Relaxed crystal structures

NaAgCl2 (R-3m), relaxed in r2SCAN:
{"group": "R-3m", "cell": {"a": 3.971, "c": 19.086}, "sites": [["Na", "3a", 0, 0, 0], ["Ag", "3b", 0, 0, 0.5], ["Cl", "6c", 0, 0, 0.2494]]}

CsAgCl3 (I4/mmm), relaxed in r2SCAN:
{"group": "I4/mmm", "cell": {"a": 7.26, "c": 10.555}, "sites": [["Cs", "4d", 0, 0.5, 0.25], ["Ag", "2a", 0, 0, 0], ["Ag", "2b", 0, 0, 0.5], ["Cl", "8h", 0.2396, 0.2396, 0], ["Cl", "4e", 0, 0, 0.2699]]}

CsAgCl3 (I4/mmm), relaxed in r2SCANh:
{"group": "I4/mmm", "cell": {"a": 7.233, "c": 10.931}, "sites": [["Cs", "4d", 0, 0.5, 0.25], ["Ag", "2a", 0, 0, 0], ["Ag", "2b", 0, 0, 0.5], ["Cl", "8h", 0.2326, 0.2326, 0], ["Cl", "4e", 0, 0, 0.2776]]}

AgTaCl6 (R-3), relaxed in r2SCAN:
{"group": "R-3", "cell": {"a": 6.325, "c": 17.417}, "sites": [["Ta", "3a", 0, 0, 0], ["Ag", "3b", 0, 0, 0.5], ["Cl", "18f", 0.3112, 0.0115, 0.0779]]}

AgVCl6 (R-3), relaxed in r2SCAN:
{"group": "R-3", "cell": {"a": 6.119, "c": 16.853}, "sites": [["V", "3a", 0, 0, 0], ["Ag", "3b", 0, 0, 0.5], ["Cl", "18f", 0.312, 0.016, 0.0773]]}

AgSbCl6 (R-3), relaxed in r2SCAN:
{"group": "R-3", "cell": {"a": 6.388, "c": 17.594}, "sites": [["Sb", "3a", 0, 0, 0], ["Ag", "3b", 0, 0, 0.5], ["Cl", "18f", 0.3116, 0.0069, 0.0788]]}

AgBiCl6 (R-3), relaxed in r2SCAN:
{"group": "R-3", "cell": {"a": 6.473, "c": 17.896}, "sites": [["Bi", "3a", 0, 0, 0], ["Ag", "3b", 0, 0, 0.5], ["Cl", "18f", 0.3187, -0.0118, 0.0834]]}

Ag2PdCl6 (P-31m), relaxed in r2SCAN:
{"group": "P-31m", "cell": {"a": 6.275, "c": 5.795}, "sites": [["Pd", "1a", 0, 0, 0], ["Ag", "2d", "1/3", "2/3", 0.5], ["Cl", "6k", 0.3121, 0, 0.2329]]}

Ag2PdCl5 (P-1), relaxed in r2SCAN:
{"group": "P-1", "cell": {"a": 6.638, "b": 6.402, "c": 10.41, "alpha": 68.82, "beta": 65.37, "gamma": 81.18}, "sites": [["Pd", "1a", 0, 0, 0], ["Pd", "1b", 0, 0, 0.5], ["Ag", "2i", 0.401, 0.7619, 0.193], ["Ag", "2i", 0.7739, 0.608, 0.4012], ["Cl", "2i", 0.342, 0.8149, 0.9528], ["Cl", "2i", 0.178, 0.3485, 0.8713], ["Cl", "2i", 0.3464, 0.8152, 0.4492], ["Cl", "2i", 0.1893, 0.3453, 0.3677], ["Cl", "2i", -0.0007, 0.0062, 0.2345]]}

Na2PdCl5 (P-1), no spin, relaxed in r2SCAN:
{"group": "P-1", "cell": {"a": 6.791, "b": 6.328, "c": 11.159, "alpha": 67.21, "beta": 63.48, "gamma": 75.18}, "sites": [["Pd", "1a", 0, 0, 0], ["Pd", "1b", 0, 0, 0.5], ["Na", "2i", 0.4194, 0.7658, 0.1817], ["Na", "2i", 0.7975, 0.6465, 0.3927], ["Cl", "2i", 0.3619, 0.8194, 0.9416], ["Cl", "2i", 0.1404, 0.3574, 0.8685], ["Cl", "2i", 0.3407, 0.7806, 0.4471], ["Cl", "2i", 0.1816, 0.3323, 0.3735], ["Cl", "2i", 0.0118, 0.0253, 0.2033]]}

Na2PdCl5 (P-1), no spin, relaxed in r2SCAN:
{"group": "P-1", "cell": {"a": 6.796, "b": 6.572, "c": 10.384, "alpha": 70.08, "beta": 68.42, "gamma": 71.55}, "sites": [["Pd", "1a", 0, 0, 0], ["Pd", "1b", 0, 0, 0.5], ["Na", "2i", 0.3627, 1.0559, 0.1645], ["Na", "2i", 0.7963, 0.6342, 0.3791], ["Cl", "2i", 0.3101, 0.7304, 1.0317], ["Cl", "2i", 0.2104, 0.2668, 0.9067], ["Cl", "2i", 0.3303, 0.7544, 0.436], ["Cl", "2i", 0.1723, 0.2955, 0.3778], ["Cl", "2i", -0.0766, 0.0371, 0.2367]]}

Ag2PdCl5 (P-1), relaxed in r2SCAN:
{"group": "P-1", "cell": {"a": 6.822, "b": 6.63, "c": 10.284, "alpha": 68.35, "beta": 67.25, "gamma": 73.59}, "sites": [["Pd", "1a", 0, 0, 0], ["Pd", "1b", 0, 0, 0.5], ["Ag", "2i", 0.4045, -0.0235, 0.1629], ["Ag", "2i", 0.7835, 0.6199, 0.3978], ["Cl", "2i", 0.3258, 0.7556, -0.0117], ["Cl", "2i", 0.1878, 0.2987, 0.8744], ["Cl", "2i", 0.3441, 0.778, 0.4584], ["Cl", "2i", 0.1688, 0.3105, 0.384], ["Cl", "2i", -0.0118, 0.0196, 0.2355]]}

Ag2PdCl5 (P-1), relaxed in r2SCAN:
{"group": "P-1", "cell": {"a": 6.567, "b": 6.337, "c": 11.262, "alpha": 64.59, "beta": 62.74, "gamma": 78.64}, "sites": [["Pd", "1a", 0, 0, 0], ["Pd", "1b", 0, 0, 0.5], ["Ag", "2i", 0.3944, 0.7821, 0.1883], ["Ag", "2i", 0.7855, 0.6232, 0.3836], ["Cl", "2i", 0.3513, 0.8131, 0.9598], ["Cl", "2i", 0.1803, 0.361, 0.8628], ["Cl", "2i", 0.3672, 0.8089, 0.4457], ["Cl", "2i", 0.1945, 0.372, 0.3616], ["Cl", "2i", 0.0001, 0.0102, 0.2873]]}

Ag2PdCl5 (P-1), relaxed in r2SCAN:
{"group": "P-1", "cell": {"a": 7.062, "b": 6.434, "c": 9.75, "alpha": 87.97, "beta": 108.28, "gamma": 62.88}, "sites": [["Pd", "1a", 0, 0, 0], ["Pd", "1b", 0, 0, 0.5], ["Ag", "2i", 0.2676, 0.3561, 0.2344], ["Ag", "2i", 0.2159, 0.3791, 0.7273], ["Cl", "2i", 0.8191, 0.3897, 0.0447], ["Cl", "2i", 0.8074, 0.7957, 0.5261], ["Cl", "2i", 0.6388, 0.0337, 0.8704], ["Cl", "2i", 0.6507, 0.3444, 0.3766], ["Cl", "2i", 0.0043, 0.8354, 0.226]]}

Ag2NiCl6 (C2/m), relaxed in r2SCAN:
{"group": "C2/m", "cell": {"a": 6.565, "b": 10.501, "c": 5.673, "beta": 96.47}, "sites": [["Ag", "4g", 0, 0.3225, 0], ["Ni", "2c", 0, 0, 0.5], ["Cl", "4i", 0.3301, 0, 0.7458], ["Cl", "8j", 0.1448, 0.1554, 0.2725]]}
